Relaxed surfaces of AlTaO4 (I41md)

Miller indices refer to the conventional cell with roughly a = 6.5 Å, c = 5.9 Å. A slab's termination, or an adsorbate's site, needn't be the most stable one. Unless it was free, the lattice is the bulk crystal's, which may come from another functional.

A (110) slab (4 Al, 16 O and 4 Ta atoms), relaxed in RPBE:
24
Lattice="5.5357 0 0 -2.2979 5.0363 0 0 0 23.7355" pbc="T T F"
O 0.368 1.598 7.394
O 1.762 4.123 7.413
Ta 5.332 0.079 8.335
Al 1.527 2.589 8.486
O 3.259 3.233 9.195
O 1.675 0.788 9.262
O 4.347 0.821 9.773
O 0.417 3.271 9.828
Al 4.295 2.558 10.614
Ta 0.308 5.023 10.748
O 2.823 1.809 11.576
O -1.192 4.267 11.636
O -0.043 1.748 12.1
O 1.674 4.327 12.16
Ta 1.456 2.505 12.988
Al 5.444 0.04 13.121
O 1.566 0.753 13.907
O 3.198 3.339 13.962
O 4.408 0.715 14.54
O 0.526 3.306 14.473
Al 2.676 0.071 15.249
Ta 4.183 2.597 15.401
O 2.911 1.605 16.322
O -0.781 4.116 16.341

A (110) slab with H added as an adsorbate (4 Al, 1 H, 16 O and 4 Ta atoms), relaxed in RPBE with the first 14 atoms held:
25
Lattice="5.5357 0 0 -2.2979 5.0363 0 0 0 23.7355" pbc="T T F"
O 0.368 1.598 6.144
O 1.762 4.123 6.163
Ta 5.332 0.079 7.085
Al 1.527 2.589 7.236
O 3.259 3.233 7.945
O 1.675 0.788 8.012
O 4.347 0.821 8.523
O 0.417 3.271 8.578
Al 4.295 2.558 9.364
Ta 0.308 5.023 9.498
O 2.823 1.809 10.326
O -1.192 4.267 10.386
O -0.043 1.748 10.85
O 1.674 4.327 10.91
Ta 1.498 2.501 11.717
Al 5.505 0.033 11.756
O 1.581 0.737 12.687
O 3.253 3.332 12.682
O 4.444 0.689 13.195
O 0.608 3.332 13.356
Al 2.777 0.103 13.951
Ta 4.323 2.513 13.96
O 3.12 1.553 15.09
O -0.692 4.163 15.175
H -1.156 4.56 15.926

A (110) slab with H added as an adsorbate (4 Al, 1 H, 16 O and 4 Ta atoms, net moment 1 μB), relaxed in RPBE with the first 14 atoms held:
25
Lattice="5.5357 0 0 -2.2979 5.0363 0 0 0 23.7355" pbc="T T F"
O 0.368 1.598 6.144
O 1.762 4.123 6.163
Ta 5.332 0.079 7.085
Al 1.527 2.589 7.236
O 3.259 3.233 7.945
O 1.675 0.788 8.012
O 4.347 0.821 8.523
O 0.417 3.271 8.578
Al 4.295 2.558 9.364
Ta 0.308 5.023 9.498
O 2.823 1.809 10.326
O -1.192 4.267 10.386
O -0.043 1.748 10.85
O 1.674 4.327 10.91
Al 3.216 5.03 11.72
Ta 1.468 2.541 11.791
O 3.221 3.24 12.648
O 1.537 0.748 12.679
O 4.452 0.561 13.305
O 0.456 3.339 13.306
Al 2.55 0.073 14.049
H 5.04 0.245 14.027
Ta 4.146 2.709 14.296
O 3 1.486 15.131
O -1.023 4.321 15.155
